Relaxed structures from a DFT study of the reaction O-Hf(C5H5)(NMe2)2* + H2 → O-HfH(C5H5)(NMe2)* + HNMe2 (co-reactant's ligand exchange; following O-H* + HfCp(NMe2)3 → O-Hf(C5H5)(NMe2)2* + HNMe2; the grafted Hf is bonded to one O of the surface) on α-cristobalite SiO2(101) with 4.9 single silanols per nm²

They can include metastable forms and reference structures, such as a clean host or a free molecule. Learned potentials proposed many of the starting structures, and made any amorphous part.

A slab (C9H34HfN2O64Si32), relaxed in r2SCAN+rVV10 with the first 40 atoms held:
142
Lattice="12.8567 0 0 -2.0524 12.6918 0 0 0 27.5" pbc="T T F"
H 7.08 2.814 6
H 3.353 5.987 6
H -0.375 9.16 6
H 8.755 12.333 6
H 1.73 0.184 6.474
H 10.859 3.357 6.474
H 7.132 6.53 6.474
H 3.405 9.703 6.474
O 5.86 1.102 7.332
O 2.133 4.275 7.332
O 11.262 7.448 7.332
O 7.535 10.621 7.332
Si 6.589 2.542 7.355
Si 2.862 5.715 7.355
Si -0.866 8.888 7.355
Si 8.264 12.061 7.355
Si 2.254 0.294 7.843
O 9.266 0.518 7.774
Si 11.383 3.467 7.843
O 5.539 3.691 7.774
Si 7.656 6.64 7.843
O 1.812 6.864 7.774
Si 3.929 9.813 7.843
O 10.942 10.037 7.774
O 0 2.816 7.898
O 9.129 5.989 7.898
O 5.402 9.162 7.898
O 1.675 12.335 7.898
Si 5.232 0.017 8.345
O 2.383 1.84 8.29
Si 1.505 3.19 8.345
O 11.512 5.013 8.29
Si 10.634 6.363 8.345
O 7.785 8.186 8.29
Si 6.907 9.536 8.345
O 4.058 11.358 8.29
O 7.806 2.577 8.414
O 4.078 5.75 8.414
O 0.351 8.923 8.414
O 9.48 12.096 8.414
Si 10.777 11.238 8.85
Si 9.108 1.721 8.851
O 10.408 2.678 8.864
Si 5.376 4.891 8.86
O 6.68 5.845 8.864
Si 1.649 8.065 8.854
O 2.954 9.018 8.865
O -0.774 12.189 8.865
O 5.224 0.621 9.848
O 1.535 3.872 9.799
O 10.664 7.005 9.823
O 6.955 10.168 9.824
O 10.543 10.669 10.343
O 8.938 1.156 10.354
O 5.185 4.334 10.37
O 1.444 7.493 10.352
O 0.141 2.143 11.177
Si 0.879 3.587 11.235
O 9.186 5.349 11.225
O 5.477 8.504 11.223
Si 4.605 0.391 11.327
Si 9.99 6.756 11.26
Si 6.271 9.918 11.256
O 1.757 11.674 11.347
O -0.184 4.755 11.585
O 8.983 7.969 11.599
O 5.262 11.137 11.564
O 3.608 1.606 11.695
Si 9.424 1.378 11.884
Si 5.651 4.53 11.913
Si 1.913 7.684 11.89
Si 11.056 10.861 11.865
O -0.345 10.203 12.042
O 10.906 0.792 12.133
O 3.395 7.083 12.114
O 7.13 3.932 12.151
Si 12.463 1.141 12.341
O 9.516 2.944 12.267
O 2.048 3.641 12.338
O 5.769 6.099 12.3
O 2.02 9.233 12.316
O -1.658 12.425 12.255
O 5.802 0.401 12.421
Si 8.676 4.316 12.372
O 11.144 6.752 12.394
Si 4.934 7.477 12.359
O 7.416 9.927 12.399
Si 1.176 10.613 12.432
Si -0.397 5.873 12.737
Si 5.088 12.242 12.739
O 8.386 0.579 12.826
Si 3.327 2.757 12.807
O 0.878 6.864 12.833
Si 8.749 9.083 12.752
O 10.005 10.099 12.84
O 4.619 3.742 12.879
O -0.135 1.88 13.775
O 8.91 5.019 13.83
O 5.114 8.209 13.814
O 1.298 11.213 13.907
H 0.802 1.961 14.033
H 4.879 10.512 14.112
O 2.829 2.155 14.213
H -0.429 4.228 14.25
H 9.818 4.976 14.16
O -0.738 5.138 14.153
H 6.007 8.192 14.182
O 8.438 8.347 14.173
O 4.959 11.473 14.165
H 8.722 7.429 14.258
H 3.248 1.482 14.852
H 10.716 11.702 14.887
H 1.328 0.052 14.984
H 3.056 8.881 15.132
H 5.688 0.42 15.367
C -1.422 12.146 15.585
H 5.26 2.085 15.781
Hf 1.233 11.317 15.879
C 2.732 9.349 16.05
C 5.167 1.038 16.1
H 0.089 0.153 16.237
N 3.761 0.649 16.201
H 10.544 9.765 16.286
N -0.713 11.127 16.348
H 4.278 10.923 16.378
H 0.865 8.243 16.545
C 3.385 10.418 16.713
C 1.581 9.011 16.8
H 3.15 2.527 16.956
C -1.642 10.244 17.013
H 5.688 0.938 17.063
C 3.086 1.46 17.209
H 2.03 1.194 17.275
H -1.117 9.461 17.558
H 10.583 10.792 17.724
C 1.527 9.867 17.927
C 2.639 10.735 17.873
H 3.533 1.327 18.204
H 2.87 11.518 18.581
H 0.762 9.873 18.687
H -0.518 12.072 19.002
H -0.664 12.225 19.715

A slab (C9H34HfN2O64Si32), relaxed in r2SCAN+rVV10 with the first 40 atoms held:
142
Lattice="12.8567 0 0 -2.0524 12.6918 0 0 0 27.5" pbc="T T F"
H 7.08 2.814 6
H 3.353 5.987 6
H -0.375 9.16 6
H 8.755 12.333 6
H 1.73 0.184 6.474
H 10.859 3.357 6.474
H 7.132 6.53 6.474
H 3.405 9.703 6.474
O 5.86 1.102 7.332
O 2.133 4.275 7.332
O 11.262 7.448 7.332
O 7.535 10.621 7.332
Si 6.589 2.542 7.355
Si 2.862 5.715 7.355
Si -0.866 8.888 7.355
Si 8.264 12.061 7.355
Si 2.254 0.294 7.843
O 9.266 0.518 7.774
Si 11.383 3.467 7.843
O 5.539 3.691 7.774
Si 7.656 6.64 7.843
O 1.812 6.864 7.774
Si 3.929 9.813 7.843
O 10.942 10.037 7.774
O 0 2.816 7.898
O 9.129 5.989 7.898
O 5.402 9.162 7.898
O 1.675 12.335 7.898
Si 5.232 0.017 8.345
O 2.383 1.84 8.29
Si 1.505 3.19 8.345
O 11.512 5.013 8.29
Si 10.634 6.363 8.345
O 7.785 8.186 8.29
Si 6.907 9.536 8.345
O 4.058 11.358 8.29
O 7.806 2.577 8.414
O 4.078 5.75 8.414
O 0.351 8.923 8.414
O 9.48 12.096 8.414
Si 10.776 11.238 8.846
Si 9.11 1.721 8.853
O 10.408 2.679 8.863
Si 5.376 4.891 8.859
O 6.68 5.846 8.864
Si 1.65 8.067 8.857
O 2.954 9.019 8.864
O -0.775 12.189 8.866
O 1.523 3.861 9.804
O 10.663 7.007 9.823
O 6.956 10.175 9.82
O 5.221 0.612 9.852
O 10.533 10.649 10.328
O 8.952 1.154 10.357
O 5.187 4.331 10.365
O 1.456 7.519 10.367
O 0.126 2.159 11.223
Si 0.872 3.598 11.248
O 9.191 5.346 11.223
O 5.457 8.521 11.207
Si 6.259 9.93 11.245
Si 4.595 0.407 11.331
Si 9.983 6.758 11.257
O 1.728 11.7 11.375
O 5.256 11.155 11.549
O -0.179 4.779 11.588
O 8.962 7.963 11.589
O 3.614 1.642 11.676
Si 11.039 10.846 11.849
Si 9.427 1.378 11.891
Si 5.654 4.542 11.905
Si 1.912 7.716 11.91
O -0.362 10.188 12.036
O 3.393 7.117 12.148
O 10.905 0.793 12.166
O 7.131 3.942 12.151
O -1.663 12.409 12.225
O 9.515 2.945 12.27
O 2.048 3.663 12.345
O 5.771 6.115 12.272
O 5.789 0.407 12.428
Si 12.468 1.126 12.37
Si 8.678 4.318 12.373
O 11.135 6.767 12.395
Si 4.941 7.494 12.356
O 2.011 9.265 12.352
O 7.397 9.93 12.394
Si 1.142 10.632 12.449
Si -0.4 5.898 12.739
Si 8.727 9.078 12.74
Si 5.078 12.247 12.734
O 8.375 0.584 12.824
Si 3.332 2.781 12.803
O 0.869 6.894 12.84
O 9.985 10.089 12.824
O 4.62 3.77 12.878
O -0.098 1.799 13.826
O 8.912 5.022 13.83
O 5.174 8.219 13.806
O 1.195 11.249 13.929
H 0.84 1.833 14.091
H 4.996 10.506 14.119
O 2.862 2.158 14.205
H 9.821 4.978 14.16
O -0.746 5.17 14.158
H 6.077 8.181 14.151
O 8.402 8.34 14.158
O 4.934 11.468 14.153
H -0.366 4.296 14.305
H 8.712 7.432 14.257
H -1.399 11.408 14.582
H 3.374 1.547 14.849
H 3.366 9.23 15.076
H 5.936 0.472 15.28
H 5.554 2.173 15.596
C -1.74 11.52 15.609
H 10.407 12.357 15.632
H 10.574 10.606 15.888
Hf 1.296 11.523 15.872
C 5.446 1.148 15.978
C 2.917 9.584 15.991
N 4.036 0.8 16.136
H 1.058 8.364 16.101
C 1.694 9.124 16.532
N -0.611 11.765 16.493
H 4.328 11.157 16.685
C 3.42 10.595 16.84
H 5.984 1.095 16.935
H 3.602 2.726 16.885
C 3.43 1.673 17.142
H 2.354 1.511 17.19
C 1.45 9.835 17.732
C 2.511 10.75 17.92
C -1.048 11.932 17.862
H 0.317 0.093 17.95
H 3.859 1.504 18.14
H -1.582 11.043 18.23
H 0.593 9.712 18.375
H -0.204 12.12 18.529
H 2.614 11.45 18.737
H 1.043 10.594 21.01
H 0.459 11.05 21.061

A slab (C9H34HfN2O64Si32), relaxed in r2SCAN+rVV10 with the first 40 atoms held:
142
Lattice="12.8567 0 0 -2.0524 12.6918 0 0 0 27.5" pbc="T T F"
H 7.08 2.814 6
H 3.353 5.987 6
H -0.375 9.16 6
H 8.755 12.333 6
H 1.73 0.184 6.474
H 10.859 3.357 6.474
H 7.132 6.53 6.474
H 3.405 9.703 6.474
O 5.86 1.102 7.332
O 2.133 4.275 7.332
O 11.262 7.448 7.332
O 7.535 10.621 7.332
Si 6.589 2.542 7.355
Si 2.862 5.715 7.355
Si -0.866 8.888 7.355
Si 8.264 12.061 7.355
Si 2.254 0.294 7.843
O 9.266 0.518 7.774
Si 11.383 3.467 7.843
O 5.539 3.691 7.774
Si 7.656 6.64 7.843
O 1.812 6.864 7.774
Si 3.929 9.813 7.843
O 10.942 10.037 7.774
O 0 2.816 7.898
O 9.129 5.989 7.898
O 5.402 9.162 7.898
O 1.675 12.335 7.898
Si 5.232 0.017 8.345
O 2.383 1.84 8.29
Si 1.505 3.19 8.345
O 11.512 5.013 8.29
Si 10.634 6.363 8.345
O 7.785 8.186 8.29
Si 6.907 9.536 8.345
O 4.058 11.358 8.29
O 7.806 2.577 8.414
O 4.078 5.75 8.414
O 0.351 8.923 8.414
O 9.48 12.096 8.414
Si 10.777 11.238 8.846
Si 9.108 1.72 8.853
O 10.408 2.677 8.863
Si 5.378 4.893 8.855
O 6.681 5.847 8.864
Si 1.65 8.068 8.859
O 2.956 9.018 8.862
O -0.776 12.192 8.865
O 5.242 0.609 9.849
O 1.522 3.83 9.825
O 10.658 7.008 9.821
O 6.944 10.171 9.822
O 10.546 10.647 10.328
O 8.933 1.157 10.355
O 5.187 4.337 10.362
O 1.453 7.533 10.372
O 0.086 2.155 11.25
O 9.187 5.333 11.208
Si 9.966 6.753 11.249
O 5.424 8.532 11.215
Si 6.236 9.936 11.244
Si 4.589 0.386 11.309
Si 0.854 3.581 11.266
O 1.705 11.693 11.339
O 5.24 11.168 11.538
O 3.608 1.637 11.618
O -0.175 4.781 11.6
O 8.929 7.945 11.576
Si 9.394 1.375 11.894
Si 5.648 4.561 11.9
Si 1.896 7.74 11.92
Si 11.032 10.836 11.857
O -0.367 10.195 12.072
O 10.864 0.771 12.162
O 7.119 3.957 12.159
O 3.368 7.123 12.166
O -1.692 12.401 12.239
O 9.499 2.941 12.274
O 5.749 6.129 12.277
O 5.751 0.392 12.441
Si 12.423 1.106 12.379
O 2.016 3.611 12.392
Si 8.671 4.321 12.372
O 11.113 6.766 12.39
Si 4.915 7.508 12.372
O 2.001 9.286 12.365
O 7.375 9.923 12.392
Si 1.139 10.661 12.471
Si -0.416 5.909 12.74
Si 8.7 9.062 12.728
Si 5.053 12.242 12.743
O 8.332 0.599 12.825
Si 3.344 2.76 12.751
O 0.845 6.912 12.837
O 9.964 10.063 12.8
O 4.598 3.778 12.851
O 8.912 5.039 13.819
O 5.146 8.23 13.822
O -0.17 1.76 13.851
O 1.234 11.339 13.914
O 8.382 8.327 14.148
H 4.889 10.487 14.094
H 0.747 1.725 14.16
O 2.992 2.041 14.173
H 9.818 4.992 14.155
O -0.765 5.187 14.161
H 8.687 7.418 14.249
H 6.056 8.218 14.151
O 4.945 11.449 14.151
H 3.388 1.175 14.329
H -0.378 4.32 14.324
H -1.265 10.27 14.844
H 10.513 11.675 14.82
H 1.99 7.535 15.111
H 2.893 9.03 15.305
H 5.345 0.573 15.379
C 11.067 10.997 15.478
C 2.167 8.374 15.796
H -0.294 7.369 15.936
Hf 1.008 11.095 15.91
N 0.93 9.078 16.091
H 10.335 10.428 16.068
C 4.914 0.088 16.242
N -0.86 11.728 16.329
H 4.099 10.941 16.388
H -0.109 0.681 16.49
C -0.068 8.185 16.636
H 2.641 7.972 16.704
H -0.993 8.721 16.848
C 3.29 11.537 16.775
H 3.299 1.476 16.882
C 3.85 0.561 17.04
C 0.482 0.009 17.127
H 0.272 7.723 17.576
H 1.169 0.613 17.716
H 10.583 12.213 17.816
C 2.496 11.248 17.91
C 1.568 12.301 18.066
H 2.572 10.369 18.531
H -0.771 10.35 18.804
H 0.812 12.362 18.834
H -0.923 10.033 19.461

A slab (C9H34HfN2O64Si32), relaxed in r2SCAN+rVV10 with the first 40 atoms held:
142
Lattice="12.8567 0 0 -2.0524 12.6918 0 0 0 27.5" pbc="T T F"
H 7.08 2.814 6
H 3.353 5.987 6
H -0.375 9.16 6
H 8.755 12.333 6
H 1.73 0.184 6.474
H 10.859 3.357 6.474
H 7.132 6.53 6.474
H 3.405 9.703 6.474
O 5.86 1.102 7.332
O 2.133 4.275 7.332
O 11.262 7.448 7.332
O 7.535 10.621 7.332
Si 6.589 2.542 7.355
Si 2.862 5.715 7.355
Si -0.866 8.888 7.355
Si 8.264 12.061 7.355
Si 2.254 0.294 7.843
O 9.266 0.518 7.774
Si 11.383 3.467 7.843
O 5.539 3.691 7.774
Si 7.656 6.64 7.843
O 1.812 6.864 7.774
Si 3.929 9.813 7.843
O 10.942 10.037 7.774
O 0 2.816 7.898
O 9.129 5.989 7.898
O 5.402 9.162 7.898
O 1.675 12.335 7.898
Si 5.232 0.017 8.345
O 2.383 1.84 8.29
Si 1.505 3.19 8.345
O 11.512 5.013 8.29
Si 10.634 6.363 8.345
O 7.785 8.186 8.29
Si 6.907 9.536 8.345
O 4.058 11.358 8.29
O 7.806 2.577 8.414
O 4.078 5.75 8.414
O 0.351 8.923 8.414
O 9.48 12.096 8.414
Si 10.777 11.238 8.85
Si 9.108 1.721 8.851
O 10.408 2.678 8.864
Si 5.376 4.891 8.86
O 6.68 5.845 8.864
Si 1.649 8.065 8.854
O 2.954 9.018 8.865
O -0.774 12.189 8.865
O 5.224 0.62 9.849
O 1.535 3.872 9.799
O 10.664 7.005 9.823
O 6.955 10.168 9.824
O 10.544 10.67 10.343
O 8.938 1.155 10.354
O 5.185 4.334 10.37
O 1.444 7.493 10.353
O 0.141 2.144 11.177
Si 0.878 3.588 11.235
O 9.185 5.352 11.226
O 5.476 8.506 11.222
Si 4.605 0.391 11.327
Si 9.99 6.757 11.261
Si 6.271 9.92 11.255
O 1.754 11.676 11.349
O -0.184 4.756 11.584
O 8.984 7.972 11.6
O 5.263 11.14 11.561
O 3.609 1.608 11.695
Si 9.424 1.379 11.883
Si 5.651 4.531 11.912
Si 1.913 7.685 11.891
Si 11.056 10.862 11.865
O -0.346 10.203 12.043
O 10.906 0.793 12.133
O 3.395 7.084 12.114
O 7.13 3.932 12.152
Si 12.463 1.142 12.341
O 9.517 2.945 12.265
O 2.048 3.642 12.338
O 5.769 6.1 12.298
O 2.02 9.234 12.316
O -1.657 12.426 12.254
O 5.801 0.4 12.422
Si 8.676 4.317 12.373
O 11.145 6.753 12.395
Si 4.934 7.478 12.359
O 7.415 9.928 12.399
Si 1.174 10.613 12.434
Si -0.397 5.874 12.737
Si 5.089 12.243 12.739
O 8.385 0.581 12.826
Si 3.328 2.759 12.806
O 0.878 6.865 12.834
Si 8.748 9.085 12.753
O 10.004 10.103 12.841
O 4.618 3.745 12.879
O -0.136 1.881 13.775
O 8.911 5.017 13.83
O 5.115 8.21 13.813
O 1.296 11.212 13.909
H 0.801 1.961 14.034
H 4.878 10.511 14.109
O 2.83 2.157 14.213
H -0.43 4.228 14.249
H 9.82 4.975 14.159
O -0.738 5.138 14.152
H 6.009 8.194 14.181
O 8.438 8.351 14.174
O 4.965 11.472 14.163
H 8.724 7.434 14.262
H 3.249 1.484 14.85
H 10.715 11.693 14.892
H 1.328 0.045 14.977
H 3.05 8.874 15.13
H 5.689 0.414 15.369
C -1.422 12.145 15.585
H 5.263 2.082 15.776
Hf 1.234 11.317 15.882
C 2.73 9.344 16.048
C 5.169 1.036 16.099
H 0.089 0.158 16.229
N 3.762 0.648 16.202
H 10.536 9.782 16.318
H 4.281 10.914 16.37
N -0.712 11.133 16.356
H 0.861 8.244 16.55
C 3.387 10.413 16.708
C 1.58 9.011 16.801
H 3.151 2.527 16.954
C -1.64 10.26 17.035
H 5.69 0.94 17.062
C 3.088 1.461 17.209
H 2.032 1.194 17.277
H -1.115 9.477 17.58
H 10.594 10.817 17.75
C 1.531 9.869 17.927
C 2.645 10.734 17.869
H 3.536 1.33 18.204
H 2.88 11.517 18.575
H 0.769 9.878 18.69
H -0.475 12.086 19.045
H -0.595 12.207 19.769

A slab (C9H32HfN2O64Si32), relaxed in r2SCAN+rVV10 with the first 40 atoms held:
140
Lattice="12.8567 0 0 -2.0524 12.6918 0 0 0 27.5" pbc="T T F"
H 7.08 2.814 6
H 3.353 5.987 6
H -0.375 9.16 6
H 8.755 12.333 6
H 1.73 0.184 6.474
H 10.859 3.357 6.474
H 7.132 6.53 6.474
H 3.405 9.703 6.474
O 5.86 1.102 7.332
O 2.133 4.275 7.332
O 11.262 7.448 7.332
O 7.535 10.621 7.332
Si 6.589 2.542 7.355
Si 2.862 5.715 7.355
Si -0.866 8.888 7.355
Si 8.264 12.061 7.355
Si 2.254 0.294 7.843
O 9.266 0.518 7.774
Si 11.383 3.467 7.843
O 5.539 3.691 7.774
Si 7.656 6.64 7.843
O 1.812 6.864 7.774
Si 3.929 9.813 7.843
O 10.942 10.037 7.774
O 0 2.816 7.898
O 9.129 5.989 7.898
O 5.402 9.162 7.898
O 1.675 12.335 7.898
Si 5.232 0.017 8.345
O 2.383 1.84 8.29
Si 1.505 3.19 8.345
O 11.512 5.013 8.29
Si 10.634 6.363 8.345
O 7.785 8.186 8.29
Si 6.907 9.536 8.345
O 4.058 11.358 8.29
O 7.806 2.577 8.414
O 4.078 5.75 8.414
O 0.351 8.923 8.414
O 9.48 12.096 8.414
Si 9.109 1.721 8.851
O 10.408 2.678 8.864
Si 5.376 4.891 8.861
O 6.68 5.845 8.864
Si 1.649 8.064 8.854
O 2.954 9.017 8.865
Si 10.777 11.238 8.85
O -0.774 12.19 8.865
O 1.536 3.874 9.797
O 10.664 7.006 9.823
O 6.957 10.166 9.824
O 5.221 0.618 9.85
O 10.547 10.67 10.344
O 8.939 1.156 10.354
O 5.186 4.336 10.371
O 1.442 7.492 10.352
O 0.141 2.147 11.174
Si 0.878 3.592 11.233
O 9.179 5.357 11.226
O 5.471 8.51 11.226
Si 4.605 0.394 11.33
Si 9.987 6.76 11.259
Si 6.27 9.922 11.255
O 1.753 11.679 11.359
O -0.186 4.759 11.58
O 8.983 7.977 11.597
O 5.265 11.146 11.554
O 3.61 1.612 11.698
Si 9.425 1.383 11.883
Si 5.649 4.534 11.915
Si 1.91 7.684 11.89
Si 11.056 10.865 11.867
O 10.906 0.798 12.134
O 3.391 7.082 12.113
O -0.346 10.206 12.053
O 7.128 3.936 12.156
Si 12.464 1.146 12.34
O 9.516 2.95 12.262
O 2.047 3.647 12.335
O 5.767 6.104 12.301
O 2.019 9.233 12.313
O -1.658 12.43 12.254
O 5.803 0.402 12.423
Si 8.674 4.321 12.373
O 11.141 6.754 12.395
Si 4.929 7.48 12.361
O 7.411 9.93 12.4
Si 1.176 10.612 12.44
Si -0.4 5.875 12.735
Si 5.093 12.246 12.735
O 8.386 0.587 12.826
Si 3.324 2.763 12.809
O 0.875 6.866 12.833
Si 8.746 9.088 12.752
O 10 10.108 12.841
O 4.615 3.749 12.881
O -0.133 1.887 13.772
O 8.912 5.021 13.831
O 5.103 8.211 13.817
O 1.305 11.2 13.92
H 0.804 1.965 14.033
O -0.74 5.134 14.149
H 4.87 10.51 14.098
O 2.821 2.161 14.213
H -0.433 4.224 14.241
H 9.822 4.979 14.157
H 5.997 8.199 14.184
O 8.438 8.35 14.172
O 4.977 11.468 14.157
H 8.724 7.433 14.257
H 1.331 0.014 14.919
H 3.24 1.492 14.862
H 10.704 11.679 14.921
H 3.007 8.829 15.212
H 5.679 0.441 15.314
C -1.411 12.157 15.573
H 5.263 2.106 15.743
Hf 1.244 11.331 15.891
C 5.174 1.057 16.06
C 2.713 9.344 16.116
H 0.123 0.212 16.19
N 3.77 0.667 16.187
H 4.295 10.901 16.339
N -0.697 11.18 16.383
H 10.499 9.898 16.505
H 0.835 8.302 16.702
C 3.401 10.429 16.715
C 1.572 9.064 16.905
H 5.715 0.952 17.011
H 3.149 2.527 16.98
C 3.116 1.458 17.225
C -1.616 10.38 17.156
H 2.069 1.167 17.327
H -1.092 9.601 17.706
C 2.688 10.813 17.875
H 10.686 10.997 17.878
C 1.56 9.973 17.993
H 3.604 1.326 18.201
H 2.95 11.622 18.541
H 0.812 10.031 18.768

A slab (C7H27HfNO64Si32), relaxed in r2SCAN+rVV10 with the first 40 atoms held:
132
Lattice="12.8567 0 0 -2.0524 12.6918 0 0 0 27.5" pbc="T T F"
H 7.08 2.814 6
H 3.353 5.987 6
H -0.375 9.16 6
H 8.755 12.333 6
H 1.73 0.184 6.474
H 10.859 3.357 6.474
H 7.132 6.53 6.474
H 3.405 9.703 6.474
O 5.86 1.102 7.332
O 2.133 4.275 7.332
O 11.262 7.448 7.332
O 7.535 10.621 7.332
Si 6.589 2.542 7.355
Si 2.862 5.715 7.355
Si -0.866 8.888 7.355
Si 8.264 12.061 7.355
Si 2.254 0.294 7.843
O 9.266 0.518 7.774
Si 11.383 3.467 7.843
O 5.539 3.691 7.774
Si 7.656 6.64 7.843
O 1.812 6.864 7.774
Si 3.929 9.813 7.843
O 10.942 10.037 7.774
O 0 2.816 7.898
O 9.129 5.989 7.898
O 5.402 9.162 7.898
O 1.675 12.335 7.898
Si 5.232 0.017 8.345
O 2.383 1.84 8.29
Si 1.505 3.19 8.345
O 11.512 5.013 8.29
Si 10.634 6.363 8.345
O 7.785 8.186 8.29
Si 6.907 9.536 8.345
O 4.058 11.358 8.29
O 7.806 2.577 8.414
O 4.078 5.75 8.414
O 0.351 8.923 8.414
O 9.48 12.096 8.414
Si 10.775 11.238 8.846
Si 9.109 1.72 8.854
O 10.408 2.678 8.863
Si 5.378 4.893 8.855
O 6.681 5.848 8.863
Si 1.649 8.065 8.853
O 2.952 9.02 8.864
O -0.774 12.187 8.867
O 5.221 0.621 9.849
O 1.526 3.839 9.816
O 10.675 7.013 9.819
O 6.946 10.177 9.822
O 1.456 7.484 10.349
O 10.52 10.657 10.329
O 8.95 1.154 10.359
O 5.198 4.336 10.362
O 9.235 5.321 11.206
O 5.467 8.523 11.223
Si 4.609 0.405 11.331
O 0.152 2.126 11.253
Si 0.887 3.57 11.266
Si 10.005 6.744 11.254
Si 6.272 9.931 11.259
O 1.747 11.693 11.36
O -0.169 4.747 11.609
O 8.967 7.931 11.594
O 5.271 11.148 11.593
O 3.622 1.629 11.702
Si 11.052 10.819 11.845
Si 9.439 1.364 11.892
Si 5.689 4.552 11.892
Si 1.934 7.678 11.884
O -0.343 10.155 11.973
O 10.915 0.761 12.143
O 7.162 3.939 12.125
O 3.413 7.075 12.113
O 9.544 2.929 12.277
O 5.811 6.121 12.269
O 2.042 9.235 12.29
O -1.647 12.373 12.262
O 5.803 0.412 12.423
Si 12.474 1.087 12.385
O 2.061 3.644 12.366
Si 8.71 4.305 12.362
O 11.16 6.759 12.387
Si 4.95 7.483 12.358
O 7.428 9.919 12.391
Si 1.16 10.588 12.39
Si -0.383 5.884 12.743
Si 8.743 9.049 12.744
O 8.39 0.584 12.836
Si 3.37 2.796 12.805
O 0.896 6.871 12.831
O 10.019 10.042 12.825
Si 5.085 12.255 12.767
O 4.652 3.784 12.861
O 8.934 5.026 13.811
O 5.134 8.196 13.82
O -0.128 1.751 13.853
O 1.201 11.159 13.889
H 0.778 1.686 14.194
H 9.836 4.973 14.158
O -0.735 5.181 14.172
H 6.031 8.171 14.181
O 8.419 8.318 14.163
H 4.926 10.544 14.171
O 4.924 11.508 14.197
O 2.955 2.212 14.252
H -0.33 4.325 14.349
H 8.702 7.399 14.252
H 3.557 1.656 14.8
H -1.557 10.876 14.896
H 10.313 12.277 15.332
H 3.363 9.323 15.487
H 4.238 0.65 15.734
C -1.797 11.566 15.707
Hf 1.284 11.706 15.747
N -0.604 12.246 16.174
C 2.897 9.856 16.304
H 10.593 10.983 16.515
H 0.991 8.728 16.575
H 4.316 11.512 16.723
C 1.632 9.548 16.868
H 0.512 1.24 17.027
C 3.399 10.998 16.96
C 1.186 0.42 17.307
H 2.113 0.878 17.67
C 1.375 10.48 17.908
C 2.459 11.381 17.954
H -1.331 12.565 18.141
H 0.494 10.505 18.531
H 2.557 12.228 18.616

A slab (C7H27HfNO64Si32), relaxed in r2SCAN+rVV10 with the first 40 atoms held:
132
Lattice="12.8567 0 0 -2.0524 12.6918 0 0 0 27.5" pbc="T T F"
H 7.08 2.814 6
H 3.353 5.987 6
H -0.375 9.16 6
H 8.755 12.333 6
H 1.73 0.184 6.474
H 10.859 3.357 6.474
H 7.132 6.53 6.474
H 3.405 9.703 6.474
O 5.86 1.102 7.332
O 2.133 4.275 7.332
O 11.262 7.448 7.332
O 7.535 10.621 7.332
Si 6.589 2.542 7.355
Si 2.862 5.715 7.355
Si -0.866 8.888 7.355
Si 8.264 12.061 7.355
Si 2.254 0.294 7.843
O 9.266 0.518 7.774
Si 11.383 3.467 7.843
O 5.539 3.691 7.774
Si 7.656 6.64 7.843
O 1.812 6.864 7.774
Si 3.929 9.813 7.843
O 10.942 10.037 7.774
O 0 2.816 7.898
O 9.129 5.989 7.898
O 5.402 9.162 7.898
O 1.675 12.335 7.898
Si 5.232 0.017 8.345
O 2.383 1.84 8.29
Si 1.505 3.19 8.345
O 11.512 5.013 8.29
Si 10.634 6.363 8.345
O 7.785 8.186 8.29
Si 6.907 9.536 8.345
O 4.058 11.358 8.29
O 7.806 2.577 8.414
O 4.078 5.75 8.414
O 0.351 8.923 8.414
O 9.48 12.096 8.414
Si 10.775 11.238 8.848
Si 9.11 1.721 8.851
O 10.408 2.68 8.862
Si 5.377 4.889 8.85
O 6.678 5.847 8.864
Si 1.651 8.064 8.853
O 2.951 9.022 8.865
O -0.774 12.187 8.867
O 5.237 0.626 9.849
O 1.526 3.86 9.805
O 10.682 7.015 9.817
O 6.907 10.179 9.828
O 5.192 4.275 10.333
O 1.469 7.477 10.349
O 10.523 10.668 10.338
O 8.961 1.153 10.354
O 0.164 2.131 11.226
Si 0.883 3.583 11.248
O 9.215 5.349 11.202
Si 4.615 0.398 11.324
Si 10.007 6.759 11.252
O 5.468 8.55 11.283
Si 6.27 9.958 11.295
O 1.756 11.682 11.315
O -0.179 4.748 11.603
O 8.992 7.963 11.59
O 3.61 1.614 11.691
O 5.289 11.176 11.678
Si 9.452 1.384 11.882
Si 5.699 4.514 11.853
Si 1.951 7.665 11.884
Si 11.061 10.832 11.852
O -0.334 10.166 11.973
O 10.925 0.774 12.146
O 7.171 3.9 12.096
O 3.425 7.061 12.129
O 9.579 2.955 12.242
O 5.828 6.09 12.155
O 2.065 3.658 12.339
Si 8.708 4.308 12.342
O 2.044 9.227 12.286
O -1.636 12.388 12.267
Si 12.484 1.105 12.368
O 11.162 6.761 12.388
Si 4.975 7.445 12.365
O 7.462 9.947 12.389
Si 1.177 10.587 12.357
O 5.774 0.396 12.453
Si -0.382 5.884 12.741
O 8.394 0.639 12.834
Si 3.365 2.799 12.774
O 4.661 3.765 12.844
O 0.901 6.865 12.827
Si 8.765 9.071 12.75
Si 5.092 12.303 12.836
O 10.045 10.062 12.852
O -0.097 1.785 13.828
O 8.909 5.018 13.801
O 1.263 11.192 13.848
O 5.191 7.999 13.871
H 0.84 1.857 14.077
H 6.094 8.215 14.133
O 2.905 2.225 14.219
H 9.808 4.969 14.156
O -0.729 5.174 14.168
H 8.678 7.39 14.222
O 8.446 8.325 14.163
H -0.367 4.293 14.314
O 5.042 11.677 14.317
H 3.509 1.686 14.786
H 4.232 11.411 14.784
H 2.948 8.954 15.112
H -1.677 12.123 15.094
H 4.184 0.755 15.688
Hf 1.423 11.724 15.695
H 4.483 9.195 15.933
C 3.4 9.303 16.04
C -1.072 11.959 15.973
H -0.94 9.738 16.069
N 3.04 10.688 16.296
C -0.671 10.7 16.481
H 1.448 1.333 16.655
C 1.549 0.267 16.79
H 3.071 8.652 16.861
H 4.772 11.274 17.346
C 3.686 11.214 17.49
C 0.12 10.925 17.642
H 3.34 12.232 17.704
C 0.224 12.32 17.827
H 0.564 10.162 18.265
H 3.485 10.586 18.368
H 2.832 0.128 18.608
